Relaxed point defects in BaCuSF (P4/nmm)

Each is one defect in a periodic cell, named by the atoms that it adds and removes. Nearby atoms may have rearranged, and its site needn't be the most stable one. Unless it was free, the lattice is the bulk crystal's, which may come from another functional.

F in place of one Ba atom (Ba15Cu16F17S16, charge -3), loosely relaxed in r2SCAN:
64
Lattice="-8.1843 -8.1843 0 8.1843 -8.1843 0 0 -8.1843 9.0708" pbc="T T T"
F -5.118 -11.251 0.047
F 3.066 -11.259 0.045
F -3.05 -13.287 0.097
F 5.13 -9.231 0.09
F 3.154 -7.167 0.085
Ba 0.961 -11.43 1.601
Ba -3.232 -7.17 1.611
Ba 1.028 -7.163 1.591
Ba 0.956 -2.894 1.612
Ba -2.567 -15.366 1.749
Ba 5.106 -11.269 1.673
Ba -3.08 -11.236 1.681
F 0.004 -15.358 2.041
S -5.168 -13.28 3.186
S 3.017 -9.233 3.188
S -1.037 -9.141 3.169
S -1.042 -5.202 3.168
S 3.106 -13.266 3.26
S -5.084 -9.248 3.262
S -1.14 -17.68 3.523
S -1.134 -13.04 3.522
Cu 0.272 -15.294 3.933
Cu 2.844 -15.344 4.434
Cu 1.099 -17.566 4.497
Cu -3.228 -13.368 4.538
Cu 5.121 -13.289 4.542
Cu 1.147 -13.065 4.497
Cu 7.133 -11.542 4.539
Cu -5.107 -11.294 4.549
Cu -1.037 -10.99 4.533
Cu -3.06 -9.228 4.531
Cu 1.014 -9.233 4.504
Cu 4.965 -9.135 4.529
Cu -1.133 -7.171 4.521
Cu 3.032 -7.158 4.506
Cu 1.006 -5.093 4.505
Cu 3.106 -11.201 4.555
S 5.042 -15.351 5.794
S 0.962 -7.167 5.758
S 1.029 -19.479 5.893
S -3.211 -15.349 5.866
S 5.038 -11.314 5.942
S -3.145 -11.208 5.926
S 1.03 -11.214 5.902
S 1.063 -15.355 5.996
Ba -1.064 -17.395 7.329
Ba -1.059 -13.315 7.33
Ba -1.046 -21.473 7.416
Ba -1.062 -9.228 7.42
Ba -5.166 -17.362 7.471
Ba 3.091 -17.386 7.514
Ba -5.176 -13.329 7.471
Ba 3.084 -13.322 7.518
F 6.915 -15.346 8.701
F 0.966 -21.363 8.894
F 0.963 -9.33 8.89
F -1.088 -19.398 9.047
F -1.07 -15.351 9.032
F -5.075 -15.347 8.979
F -1.085 -11.306 9.045
F -3.069 -17.41 9.056
F 0.976 -17.435 9.063
F -3.069 -13.295 9.055
F 0.977 -13.264 9.065

F in place of one Cu atom (Ba16Cu15F17S16, charge -2), loosely relaxed in r2SCAN:
64
Lattice="-8.1843 -8.1843 0 8.1843 -8.1843 0 0 -8.1843 9.0708" pbc="T T T"
F 0.995 -13.279 0.047
F 0.993 -1.043 0.049
F -1.037 -11.254 0.064
F -3.062 -9.224 0.059
F -3.062 -5.097 0.055
F -1.037 -3.066 0.064
Ba 1.034 -7.16 1.571
Ba 5.085 -7.159 1.565
Ba 0.971 -15.345 1.654
Ba -3.113 -11.278 1.68
Ba 1.045 -11.229 1.68
Ba 5.07 -11.228 1.681
Ba -3.046 -7.16 1.685
Ba 1.047 -3.093 1.678
F 3.037 -15.342 2.773
S -5.125 -13.454 3.174
S -0.996 -9.215 3.247
S 3.062 -9.046 3.174
S -1.061 -17.399 3.253
S -1.066 -13.292 3.258
S -0.997 -5.106 3.251
S 3.054 -12.809 3.525
S -5.12 -9.694 3.518
Cu 1.03 -17.254 4.448
Cu 1.018 -13.455 4.451
Cu 5.115 -13.359 4.485
Cu -3.065 -9.137 4.489
Cu -1.022 -19.428 4.583
Cu -3.093 -17.343 4.576
Cu -1.104 -15.354 4.576
Cu -5.121 -15.342 4.589
Cu -3.097 -13.352 4.576
Cu -5.136 -11.669 4.59
Cu -1.018 -11.256 4.588
Cu 3.044 -10.83 4.585
Cu 1.027 -9.159 4.577
Cu -0.94 -7.165 4.582
Cu 1.029 -5.174 4.579
S 5.217 -15.341 5.823
S 0.967 -19.533 5.914
S 0.904 -15.351 5.854
S -3.107 -15.346 5.909
S -3.028 -11.336 5.902
S 0.968 -11.158 5.919
S 5.154 -11.168 5.904
S 1.055 -7.164 5.912
Ba 3.067 -17.378 7.259
Ba 3.067 -13.312 7.256
Ba -1.055 -21.474 7.45
Ba -5.119 -17.396 7.514
Ba -1.022 -17.407 7.459
Ba -5.119 -13.293 7.514
Ba -1.02 -13.284 7.457
Ba -1.056 -9.215 7.452
F 1.062 -17.405 9.035
F 5.055 -17.406 9.042
F -5.123 -15.345 9.048
F -1.007 -15.345 9.044
F 3.059 -15.343 8.953
F 7.109 -15.342 9.032
F 1.063 -13.286 9.034
F 5.055 -13.282 9.037
F 3.059 -19.383 9.057
F 3.06 -11.305 9.056

S in place of one F atom (Ba16Cu16F15S17, charge -1), loosely relaxed in r2SCAN:
64
Lattice="-8.1843 -8.1843 0 8.1843 -8.1843 0 0 -8.1843 9.0708" pbc="T T T"
F 0.919 -13.192 0
F 3.074 -11.185 0.02
F 3.076 -3.136 0.022
Ba -3.064 -11.253 1.632
Ba 1.025 -11.252 1.632
Ba 5.118 -11.248 1.634
Ba 1.038 -7.159 1.647
Ba 5.107 -7.16 1.645
Ba 1.033 -3.068 1.632
Ba 0.863 -15.344 1.699
Ba -2.908 -7.161 1.688
S -1.044 -17.408 3.248
S -5.108 -13.297 3.237
S -1.046 -13.276 3.246
S -0.991 -9.225 3.242
S 3.076 -9.21 3.234
S -0.99 -5.09 3.242
S 3.075 -13.291 3.271
S -5.11 -9.217 3.273
Cu -1.023 -19.435 4.537
Cu 1.016 -17.381 4.53
Cu 3.076 -15.344 4.522
Cu -7.138 -13.279 4.524
Cu -3.076 -13.289 4.525
Cu 1.015 -13.31 4.527
Cu 5.136 -13.313 4.522
Cu 3.072 -11.275 4.51
Cu -5.111 -11.233 4.513
Cu -1.024 -11.248 4.537
Cu -3.046 -9.193 4.523
Cu 1.045 -9.222 4.523
Cu 5.105 -9.214 4.524
Cu -5.11 -15.352 4.562
Cu -1.047 -15.339 4.565
Cu -1.003 -7.155 4.575
S 1.006 -19.411 5.823
S -3.055 -15.345 5.801
S 1.024 -15.344 5.826
S 5.127 -15.344 5.827
S 1.007 -11.276 5.821
S 5.14 -11.279 5.823
S -3.043 -11.225 5.825
S 1.018 -7.159 5.787
Ba -1.016 -21.479 7.433
Ba -5.114 -17.538 7.377
Ba -1.014 -17.391 7.432
Ba 3.074 -17.378 7.419
Ba -1.012 -13.297 7.429
Ba 3.072 -13.309 7.42
Ba -5.114 -13.153 7.375
Ba -1.015 -9.205 7.431
F -0.947 -15.343 9.04
F 7.095 -15.343 9.043
F -1.019 -19.435 9.068
F -2.955 -17.496 9.065
F 1.041 -17.378 9.069
F 5.11 -17.378 9.066
S -5.112 -15.345 9.062
F 3.073 -15.344 9.068
F 1.04 -13.31 9.069
F 5.108 -13.311 9.065
F -2.955 -13.193 9.068
F -1.018 -11.252 9.069
F 0.92 -9.314 9.066

S in place of one Ba atom (Ba15Cu16F16S17, charge -2), relaxed in r2SCAN:
64
Lattice="-8.1843 -8.1843 0 8.1843 -8.1843 0 0 -8.1843 9.0708" pbc="T T T"
F -3.117 -13.281 0.042
F 3.072 -11.262 0.035
F -1.049 -11.213 0.038
F 5.118 -9.216 0.042
Ba 0.982 -7.121 1.526
Ba 5.146 -11.289 1.58
Ba -3.093 -11.232 1.62
Ba -3.187 -7.107 1.555
Ba 0.962 -2.952 1.577
Ba 1.022 -11.372 1.66
Ba 5.214 -7.188 1.659
S -0.28 -14.077 2.642
S -5.289 -13.215 3.122
S 3.005 -9.182 3.094
S -1.048 -9.06 3.116
S -1.014 -5.145 3.123
S -5.031 -9.26 3.166
S -1.242 -17.652 3.294
S 3.314 -13.104 3.281
S -1.513 -12.869 3.858
Cu -0.161 -15.917 4.005
Cu 1.545 -14.118 4.015
Cu -3.561 -13.656 4.484
Cu 5.271 -13.305 4.547
Cu -4.948 -11.364 4.535
Cu 7.154 -11.438 4.542
Cu -2.956 -9.219 4.52
Cu 1.039 -9.129 4.503
Cu -1.05 -7.109 4.498
Cu 0.954 -5.106 4.495
Cu 3.065 -11.121 4.554
Cu -0.891 -10.818 4.58
Cu 4.936 -9.278 4.55
Cu 2.959 -7.386 4.59
Cu 1.454 -17.67 4.65
Cu 3.295 -15.718 4.657
S -3.21 -15.437 5.844
S 1.063 -11.113 5.83
S 0.968 -7.103 5.792
S 0.98 -19.488 5.865
S 1.133 -15.449 5.854
S 5.16 -15.301 5.872
S 5.104 -11.259 5.911
S -3.107 -11.115 5.907
Ba -1.034 -13.286 7.215
Ba -1.045 -17.402 7.366
Ba -5.149 -13.319 7.444
Ba 3.065 -13.273 7.374
Ba -1.038 -21.468 7.509
Ba -5.171 -17.36 7.518
Ba 3.094 -17.413 7.539
Ba -1 -9.159 7.475
F 1.026 -21.313 8.904
F -1.058 -15.313 8.944
F 6.989 -15.335 8.924
F -3.023 -13.282 8.949
F -5.074 -15.304 8.981
F 0.982 -13.262 8.953
F -1.04 -11.301 8.961
F 0.987 -9.241 9.017
F -3.056 -17.388 9.059
F 0.989 -17.427 9.064
F 3.097 -15.312 9.061
F 3.053 -11.273 9.07

S in place of one Ba atom (Ba15Cu16F16S17, charge -4), loosely relaxed in r2SCAN:
64
Lattice="-8.1843 -8.1843 0 8.1843 -8.1843 0 0 -8.1843 9.0708" pbc="T T T"
F 3.046 -11.231 0.038
F -3.022 -9.204 0.012
F 3.115 -7.172 0.048
F -3.043 -5.111 0.011
F -3.106 -13.283 0.104
F 5.052 -9.243 0.1
F 0.946 -5.02 0.067
F -1.089 -3.113 0.064
F -5.136 -11.233 0.16
Ba 0.959 -11.361 1.623
Ba 1.004 -7.155 1.569
Ba -3.005 -11.262 1.667
Ba 5.056 -11.271 1.684
Ba -3.163 -7.166 1.65
Ba 0.948 -2.834 1.747
Ba 5.409 -7.183 1.774
S 0.374 -15.443 1.882
Cu 2.029 -16.266 2.847
S 2.949 -9.177 3.145
S -0.964 -9.104 3.147
S -5.168 -13.367 3.162
S -1.09 -5.211 3.206
S 3.082 -13.084 3.322
S -4.749 -9.519 3.413
S -1.166 -12.952 3.532
S -1.417 -17.753 3.628
Cu 0.925 -14.019 3.589
Cu -0.015 -16.147 4.209
Cu 7.305 -11.563 4.543
Cu -7.106 -13.361 4.559
Cu -3.226 -13.339 4.58
Cu 5.126 -13.177 4.627
Cu -5.157 -11.489 4.632
Cu 2.996 -11.115 4.632
Cu -0.888 -10.958 4.565
Cu -2.803 -9.205 4.627
Cu 1.043 -9.173 4.568
Cu 4.75 -9.177 4.622
Cu -1.043 -7.175 4.55
Cu 2.967 -7.182 4.552
Cu 3 -14.925 4.757
S 5.056 -15.331 5.801
S 1.028 -19.556 5.875
S -3.248 -15.331 5.88
S 1.021 -11.123 5.93
S 0.941 -7.162 5.861
S 1.064 -15.324 6.018
S 4.954 -11.3 6.042
S -3.129 -11.228 5.968
Ba -1.054 -17.381 7.28
Ba -1.039 -13.269 7.315
Ba -1.083 -21.454 7.43
Ba 3.061 -17.396 7.416
Ba -5.153 -17.366 7.539
Ba -5.154 -13.32 7.512
Ba -1.082 -9.254 7.481
Ba 3.02 -13.247 7.576
F 6.707 -15.34 8.673
F 0.952 -21.283 8.867
F 0.964 -9.455 8.866
F -1.062 -19.369 9.018
F 0.977 -17.415 9.031
F -5.008 -15.334 9.015
F -1.066 -15.332 9

S in place of one Ba atom (Ba15Cu16F16S17, charge -3, atomic moments summing to 0.8 μB), loosely relaxed in r2SCAN:
64
Lattice="-8.1843 -8.1843 0 8.1843 -8.1843 0 0 -8.1843 9.0708" pbc="T T T"
F 3.027 -11.238 0.017
F -3.02 -9.204 0.002
F -5.06 -7.156 0.009
F 3.113 -7.159 0.017
F 0.952 -5.015 0.041
F -3.111 -13.272 0.078
F -5.129 -11.227 0.137
F 5.038 -9.239 0.083
F -1.08 -3.114 0.061
Ba 1.004 -7.142 1.548
Ba 0.961 -11.338 1.626
Ba 5.046 -11.293 1.637
Ba -3.128 -7.155 1.625
Ba -3.022 -11.257 1.662
Ba 5.294 -7.162 1.739
Ba 0.968 -2.889 1.736
S 0.285 -15.48 2.02
Cu 2.049 -16.242 2.818
S 2.967 -9.185 3.148
S -5.172 -13.36 3.17
S -0.961 -9.093 3.157
S -1.085 -5.187 3.194
S 3.066 -13.139 3.306
S -4.748 -9.501 3.407
S -1.399 -17.755 3.549
S -1.161 -12.932 3.52
Cu 0.928 -14.01 3.681
Cu -0.062 -16.163 4.2
Cu -1.018 -7.151 4.537
Cu -3.207 -13.332 4.579
Cu 5.134 -13.234 4.599
Cu -5.159 -11.487 4.641
Cu 7.256 -11.544 4.576
Cu 2.982 -11.14 4.612
Cu -0.908 -10.946 4.584
Cu -2.805 -9.172 4.624
Cu 1.047 -9.167 4.565
Cu 4.786 -9.19 4.621
Cu 2.97 -7.184 4.558
Cu 1.052 -5.181 4.566
Cu 3.079 -14.983 4.745
S 5.083 -15.324 5.837
S 1.015 -19.556 5.874
S -3.234 -15.335 5.872
S 1.034 -11.116 5.928
S 0.952 -7.16 5.865
S 1.06 -15.304 5.953
S 4.998 -11.287 5.964
S -3.123 -11.223 5.957
Ba -1.048 -17.377 7.306
Ba -1.047 -13.263 7.31
Ba 3.051 -17.402 7.4
Ba -1.055 -21.471 7.461
Ba -5.177 -13.338 7.527
Ba 3.023 -13.227 7.548
Ba -1.061 -9.238 7.512
Ba -5.165 -17.355 7.551
F 6.755 -15.335 8.749
F 0.976 -9.402 8.932
F 0.953 -21.375 8.977
F -1.052 -19.372 9.02
F 0.982 -17.409 9.026
F -1.058 -15.325 8.987
F -3.052 -13.303 9.056

Ba in place of one F atom (Ba17Cu16F15S16, charge +1), loosely relaxed in r2SCAN:
64
Lattice="-8.1843 -8.1843 0 8.1843 -8.1843 0 0 -8.1843 9.0708" pbc="T T T"
F 1.207 -13.476 0.012
F -6.981 -9.032 0.013
Ba -5.206 -7.164 0.024
F -0.996 -15.344 0.093
F -1.032 -7.16 0.056
Ba 1.043 -11.277 1.593
Ba 5.093 -11.295 1.598
Ba -3.094 -11.21 1.591
Ba 1.064 -7.161 1.633
Ba 5.079 -7.161 1.646
Ba 1.042 -3.047 1.592
Ba -2.723 -7.161 2.074
Ba 0.654 -15.347 2.164
S 3.061 -13.363 3.136
S -5.126 -9.147 3.133
S -1.112 -17.51 3.26
S -5.131 -13.249 3.323
S -1.117 -13.184 3.257
S 3.051 -9.259 3.326
S -0.958 -9.227 3.254
S -0.951 -5.095 3.255
Cu 3.107 -11.439 4.404
Cu -5.072 -11.07 4.401
Cu -3.061 -13.318 4.476
Cu 7.222 -11.314 4.53
Cu -0.965 -11.195 4.525
Cu 0.975 -9.162 4.498
Cu 5.128 -9.167 4.465
Cu 3.096 -7.161 4.486
Cu 0.982 -5.157 4.505
Cu 1.025 -17.478 4.576
Cu 3.148 -15.348 4.559
Cu 5.074 -13.275 4.587
Cu 1.022 -13.226 4.574
Cu -3.116 -9.233 4.582
Cu -0.795 -7.156 4.634
Cu -1.203 -15.331 4.655
S 0.997 -15.35 5.692
S 0.99 -19.381 5.833
S 5.193 -15.347 5.754
S 0.989 -11.315 5.827
S 5.198 -11.331 5.805
S -2.986 -11.174 5.809
S -3.108 -15.344 5.9
S 1.11 -7.161 5.941
Ba -5.073 -12.959 6.977
Ba 3.108 -9.543 6.976
Ba 3.077 -17.355 7.418
Ba 3.077 -13.34 7.414
Ba -0.978 -21.506 7.487
Ba -1.052 -17.364 7.452
Ba -1.05 -13.326 7.454
Ba -0.979 -9.184 7.486
F 3.076 -19.448 8.996
F 3.072 -11.241 8.99
F -1.031 -19.417 9.063
F 1.027 -17.386 9.055
F 5.118 -17.39 9.066
F -3.291 -17.156 9.058
F 3.075 -15.346 9.067
F -3.288 -13.536 9.058
F 1.028 -13.307 9.054
F 5.116 -13.302 9.063
F -1.031 -11.273 9.063

Ba in place of one F atom (Ba17Cu16F15S16, charge +3), loosely relaxed in r2SCAN:
64
Lattice="-8.1843 -8.1843 0 8.1843 -8.1843 0 0 -8.1843 9.0708" pbc="T T T"
F 1.247 -13.516 0.003
F 5.116 -9.206 0
F -6.935 -8.991 0.002
Ba -5.153 -7.158 0
F -1.013 -15.344 0.085
F -1.009 -7.161 0.062
Ba 1.05 -11.276 1.58
Ba 5.093 -11.283 1.582
Ba -3.091 -11.218 1.576
Ba 1.094 -7.162 1.626
Ba 5.051 -7.162 1.625
Ba 1.049 -3.044 1.58
Ba 0.595 -15.349 2.114
Ba -2.641 -7.163 2.059
S 3.076 -13.427 3.065
S -5.108 -9.079 3.066
S -1.109 -17.443 3.29
S -5.113 -13.231 3.342
S -1.111 -13.249 3.291
S 3.069 -9.275 3.342
S -0.934 -9.24 3.283
S -0.934 -5.083 3.285
Cu 3.082 -11.519 4.416
Cu -5.1 -10.986 4.411
Cu -3.054 -17.329 4.481
Cu 3.098 -15.344 4.538
Cu -3.055 -13.349 4.486
Cu 7.171 -11.264 4.536
Cu -1.013 -11.242 4.538
Cu 1.006 -9.148 4.494
Cu 3.063 -7.161 4.531
Cu 1.008 -5.167 4.494
Cu 1.091 -17.419 4.568
Cu 1.087 -13.274 4.567
Cu 5.07 -13.296 4.56
Cu -3.109 -9.215 4.558
Cu -1.291 -15.343 4.658
Cu -0.764 -7.159 4.676
S 0.961 -15.347 5.705
S 5.193 -15.347 5.734
S 0.991 -19.355 5.778
S 0.991 -11.336 5.777
S 5.163 -11.349 5.775
S -3.021 -11.159 5.777
S -3.193 -15.346 5.996
S 1.16 -7.161 6.005
Ba -5.102 -12.881 6.981
Ba 3.086 -9.638 6.973
Ba 3.075 -17.324 7.438
Ba 3.074 -13.367 7.436
Ba -0.989 -21.506 7.49
Ba -1.046 -17.368 7.479
Ba -1.043 -13.324 7.477
Ba -0.99 -9.182 7.493
F 3.074 -19.436 8.99
F 3.072 -11.255 8.989
F -1.023 -19.43 9.068
F 1.03 -17.388 9.064
F -3.306 -17.149 9.06
F 3.073 -15.345 9.068
F -3.3 -13.541 9.062
F 1.03 -13.304 9.064
F 5.115 -13.302 9.069
F -1.023 -11.261 9.068

Ba in place of one F atom (Ba17Cu16F15S16, charge -1), relaxed in r2SCAN:
64
Lattice="-8.1843 -8.1843 0 8.1843 -8.1843 0 0 -8.1843 9.0708" pbc="T T T"
F -3.069 -13.294 0.026
F 3.065 -11.276 0.001
F -5.118 -11.228 0.004
F 1.039 -9.169 0.045
F 5.115 -9.212 0.026
F -0.984 -7.162 0.005
F 7.132 -7.16 0.022
F 1.04 -5.155 0.048
F 3.058 -7.162 0.083
F 0.832 -13.32 0.284
F -7.355 -9.188 0.282
Ba -3.125 -7.159 1.526
Ba -3.062 -11.251 1.642
Ba 5.121 -11.258 1.64
Ba 1.019 -11.215 1.635
Ba 1.019 -3.108 1.635
Ba 5.131 -7.161 1.652
Ba 0.985 -7.161 1.779
Ba 0.979 -15.345 2.062
S -1.089 -9.283 3.199
S -1.094 -5.044 3.195
S -1.021 -17.422 3.297
S -1.023 -13.273 3.299
S 3.058 -13.29 3.269
S -5.064 -13.249 3.268
S 3.124 -9.258 3.264
S -5.121 -9.21 3.27
Cu -1.35 -7.164 4.448
Cu -0.917 -19.44 4.512
Cu -3.026 -17.387 4.501
Cu 5.079 -13.378 4.499
Cu -3.031 -13.303 4.502
Cu -7.183 -13.073 4.547
Cu -0.911 -11.257 4.515
Cu 3.087 -11.3 4.503
Cu -5.082 -11.202 4.506
Cu -3.101 -9.128 4.498
Cu 1.046 -17.499 4.611
Cu -0.995 -15.351 4.616
Cu -4.936 -15.35 4.622
Cu 3.194 -15.333 4.577
Cu 1.035 -13.192 4.62
Cu 1.01 -9.436 4.562
S 0.896 -7.162 5.142
S -2.946 -15.346 5.846
S 1.089 -15.346 5.779
S 5.185 -11.34 5.783
S -2.994 -11.167 5.785
S 1.066 -19.424 5.942
S 5.086 -15.346 5.94
S 1.066 -11.269 5.951
Ba -4.793 -17.564 7.2
Ba -4.796 -13.128 7.198
Ba -1.123 -21.38 7.353
Ba -0.962 -17.371 7.416
Ba -0.962 -13.322 7.418
Ba -1.125 -9.313 7.354
Ba 3.073 -17.381 7.463
Ba 3.072 -13.309 7.466
Ba -6.817 -15.347 7.989
F -1.024 -19.42 9.052
F -2.998 -17.42 9.059
F -3.001 -13.269 9.056
F -1.024 -11.273 9.052

Ba in place of one F atom (Ba17Cu16F15S16, charge +2, atomic moments summing to 0.5 μB), loosely relaxed in r2SCAN:
64
Lattice="-8.1843 -8.1843 0 8.1843 -8.1843 0 0 -8.1843 9.0708" pbc="T T T"
F 1.229 -13.501 0.005
F -6.955 -9.007 0.006
Ba -5.146 -7.162 0.012
F -1.008 -15.344 0.09
F -1.025 -7.161 0.067
Ba 1.051 -11.281 1.582
Ba 5.09 -11.295 1.584
Ba -3.093 -11.213 1.576
Ba 1.079 -7.162 1.63
Ba 5.06 -7.16 1.629
Ba 1.05 -3.044 1.58
Ba 0.639 -15.344 2.124
Ba -2.712 -7.16 2.068
S 3.061 -13.379 3.127
S -5.121 -9.131 3.12
S -1.098 -17.465 3.255
S -5.121 -13.239 3.332
S -1.102 -13.225 3.253
S 3.06 -9.269 3.334
S -0.955 -9.248 3.261
S -0.951 -5.076 3.264
Cu 3.1 -11.467 4.417
Cu -5.074 -11.041 4.415
Cu -0.994 -19.457 4.538
Cu -3.043 -17.332 4.462
Cu -3.044 -13.34 4.471
Cu -0.993 -11.23 4.539
Cu 0.981 -9.169 4.49
Cu 3.074 -7.162 4.514
Cu 0.989 -5.15 4.492
Cu 1.061 -17.445 4.569
Cu 3.108 -15.35 4.56
Cu 1.046 -13.251 4.577
Cu 5.081 -13.271 4.579
Cu -3.11 -9.236 4.575
Cu -1.233 -15.328 4.655
Cu -0.788 -7.159 4.653
S 0.97 -15.349 5.708
S 5.188 -15.347 5.74
S 0.984 -19.366 5.812
S 0.983 -11.325 5.815
S 5.184 -11.325 5.804
S -2.997 -11.179 5.805
S -3.139 -15.345 5.934
S 1.118 -7.161 5.949
Ba -5.098 -12.934 6.983
Ba 3.087 -9.584 6.974
Ba 3.075 -17.334 7.43
Ba 3.074 -13.358 7.425
Ba -0.982 -21.511 7.489
Ba -1.05 -17.366 7.474
Ba -1.05 -13.324 7.477
Ba -0.981 -9.18 7.491
F 3.073 -19.441 8.988
F 3.071 -11.25 8.984
F -1.022 -19.431 9.065
F 1.029 -17.388 9.063
F 5.116 -17.39 9.067
F -3.285 -17.171 9.058
F 3.072 -15.346 9.067
F -3.283 -13.521 9.059
F 1.03 -13.306 9.061
F 5.115 -13.304 9.063
F -1.024 -11.26 9.066

Ba in place of one S atom (Ba17Cu16F16S15, charge +2), loosely relaxed in r2SCAN:
64
Lattice="-8.1843 -8.1843 0 8.1843 -8.1843 0 0 -8.1843 9.0708" pbc="T T T"
F -3.005 -13.269 0.036
F -1.055 -11.315 0.038
F 3.099 -11.318 0.041
F -5.086 -11.188 0.039
F -3.131 -9.241 0.041
F 5.182 -9.238 0.038
F -3.129 -5.081 0.041
F -1.054 -3.006 0.038
Ba 1.022 -15.345 1.64
Ba 1.023 -11.27 1.599
Ba -3.089 -7.162 1.595
Ba 5.13 -7.157 1.597
Ba 1.027 -3.05 1.601
Ba -3.071 -11.253 1.741
Ba 5.113 -11.253 1.743
Ba 1.021 -7.161 1.854
S -5.135 -13.317 3.221
S -1.005 -9.187 3.227
S 3.05 -9.188 3.221
S -1.004 -5.133 3.228
S -1.023 -17.389 3.291
S -1.025 -13.298 3.289
S 3.067 -13.3 3.295
S -5.119 -9.203 3.298
Cu -0.911 -19.487 4.496
Cu -3.118 -17.268 4.486
Cu -5.003 -15.345 4.529
Cu -3.12 -13.422 4.487
Cu 5.166 -13.422 4.485
Cu -7.156 -13.194 4.537
Cu -5.221 -11.306 4.497
Cu -0.915 -11.199 4.497
Cu 2.966 -11.198 4.497
Cu 1.028 -9.314 4.539
Cu -3.02 -9.086 4.485
Cu -1.145 -7.161 4.523
Cu 1.018 -17.12 4.584
Cu -0.718 -15.341 4.569
Cu 2.763 -15.341 4.559
Cu 1.019 -13.565 4.575
S -3.068 -11.258 5.655
S 5.118 -11.247 5.653
S 1.024 -7.161 5.728
S 1.025 -19.35 5.852
S -2.978 -15.345 5.864
S 5.021 -15.345 5.869
S 1.025 -11.338 5.852
Ba -0.972 -21.533 7.426
Ba -1.311 -17.677 7.383
Ba 3.363 -17.688 7.382
Ba -5.163 -17.34 7.427
Ba 1.043 -15.345 7.398
Ba -5.163 -13.347 7.426
Ba -1.313 -13.011 7.38
Ba 3.355 -13.011 7.385
Ba -0.971 -9.156 7.424
F 1.023 -17.383 8.896
F -1.004 -15.345 8.9
F 3.059 -15.348 8.908
F 1.02 -13.308 8.898
F -1.01 -23.53 9.059
F 1.024 -21.496 9.058
F -5.126 -15.344 9.059
F 1.023 -9.196 9.059

Ba in place of one S atom (Ba17Cu16F16S15, charge +4), loosely relaxed in r2SCAN:
64
Lattice="-8.1843 -8.1843 0 8.1843 -8.1843 0 0 -8.1843 9.0708" pbc="T T T"
F -1.035 -15.344 0.06
F 1.021 -13.282 0.06
F -3.044 -13.242 0.061
F -1.078 -11.275 0.06
F 3.123 -11.275 0.063
F -5.063 -11.231 0.063
F -3.093 -9.262 0.062
F 5.141 -9.265 0.062
F -7.164 -9.222 0.062
F -5.103 -7.159 0.066
F -3.092 -5.059 0.062
F -1.078 -3.046 0.06
Ba 1.022 -11.144 1.5
Ba -2.965 -7.161 1.495
Ba 1.019 -7.162 1.489
Ba 5.014 -7.16 1.493
Ba 1.022 -3.177 1.499
Ba 1.021 -15.343 1.588
Ba -3.07 -11.251 1.75
Ba 5.115 -11.254 1.751
S -5.154 -13.347 3.172
S -0.985 -9.164 3.187
S 3.033 -9.159 3.178
S -0.983 -5.158 3.182
S -0.937 -17.303 3.448
S -0.931 -13.381 3.447
S 2.99 -13.386 3.441
S -5.195 -9.113 3.445
Cu 1.033 -18.141 4.306
Cu -1.776 -15.337 4.324
Cu 3.825 -15.337 4.328
Cu 1.037 -12.544 4.312
Cu 1.028 -9.166 4.513
Cu -1.011 -7.159 4.548
Cu 1.027 -5.152 4.506
Cu -3.275 -13.321 4.568
Cu 5.315 -13.31 4.56
Cu -5.142 -11.489 4.587
Cu 7.185 -11.467 4.583
Cu -1 -11.04 4.587
Cu 3.044 -11.019 4.591
Cu -2.875 -9.202 4.562
Cu 4.918 -9.19 4.568
Cu 3.044 -7.159 4.552
Ba 1.025 -15.347 5.279
S -3.073 -11.26 5.744
S 5.115 -11.252 5.743
S 1.022 -7.158 5.84
S 1.025 -19.534 5.998
S -3.167 -15.347 6.008
S 5.212 -15.348 6.015
S 1.025 -11.154 6.003
Ba -0.995 -21.516 7.508
Ba -1.204 -17.565 7.459
Ba 3.251 -17.567 7.459
Ba -5.142 -17.356 7.516
Ba -5.143 -13.333 7.514
Ba -1.205 -13.127 7.459
Ba 3.251 -13.124 7.461
Ba -0.995 -9.173 7.509
F 1.024 -17.346 8.8
F -0.977 -15.346 8.806
F 3.022 -15.347 8.807
F 1.023 -13.348 8.802

Ba in place of one S atom (Ba17Cu16F16S15, charge -2, atomic moments summing to 1.1 μB), relaxed in r2SCAN:
64
Lattice="-8.1843 -8.1843 0 8.1843 -8.1843 0 0 -8.1843 9.0708" pbc="T T T"
F -0.977 -15.367 0.002
F -5.143 -7.182 0.001
F -3.152 -5.114 0.023
F -1.034 -2.987 0.01
Ba 1.032 -11.267 1.556
Ba 5.085 -11.225 1.625
Ba -3.098 -7.184 1.631
Ba 5.137 -7.193 1.588
Ba 1.03 -3.051 1.621
Ba 1.026 -15.347 1.742
Ba -3.066 -11.262 1.653
Ba 1.026 -7.174 1.748
S -1.097 -13.248 3.099
S 3.156 -13.237 3.119
S -1.079 -17.508 3.182
S -5.123 -13.361 3.169
S -0.984 -9.228 3.18
S 3.044 -9.214 3.179
S -1.006 -5.152 3.152
S -5.06 -9.316 3.263
Cu 5.11 -13.389 4.448
Cu -5.224 -11.363 4.44
Cu 2.977 -11.284 4.442
Cu -3.021 -9.09 4.423
Cu 5.095 -9.108 4.436
Cu -5.079 -15.372 4.527
Cu -3.048 -13.408 4.463
Cu -0.877 -11.314 4.458
Cu 7.286 -11.314 4.458
Cu 1.02 -9.244 4.505
Cu -0.948 -7.159 4.525
Cu 1.001 -5.133 4.509
Cu 0.857 -16.871 4.627
Cu -0.845 -15.107 4.833
Cu 2.701 -15.143 4.788
Cu 0.937 -13.411 4.854
S -3.024 -11.298 5.663
S 5.12 -11.258 5.67
S 1.029 -19.567 5.834
S -3.141 -15.359 5.817
S 5.284 -15.338 5.788
S 1.045 -11.198 5.837
S 1.069 -7.189 5.781
Ba 3.276 -17.568 7.114
Ba -1.218 -17.603 7.253
Ba 1.028 -15.36 7.33
Ba 3.318 -13.121 7.305
Ba -0.965 -21.551 7.383
Ba -5.146 -17.361 7.386
Ba -5.151 -13.352 7.383
Ba -1.242 -13.095 7.4
Ba -0.974 -9.163 7.369
F -1.037 -19.486 9.027
F 3.07 -19.436 8.981
F -3.099 -17.412 9.043
F 5.126 -17.398 8.978
F 3.1 -15.332 9.03
F -2.998 -21.488 9.064
F 1.038 -21.538 9.064
F -5.104 -19.396 9.062
F -7.15 -17.364 9.064
F 0.984 -17.39 9.06
F -1.07 -15.329 9.062
F 1.008 -13.286 9.067
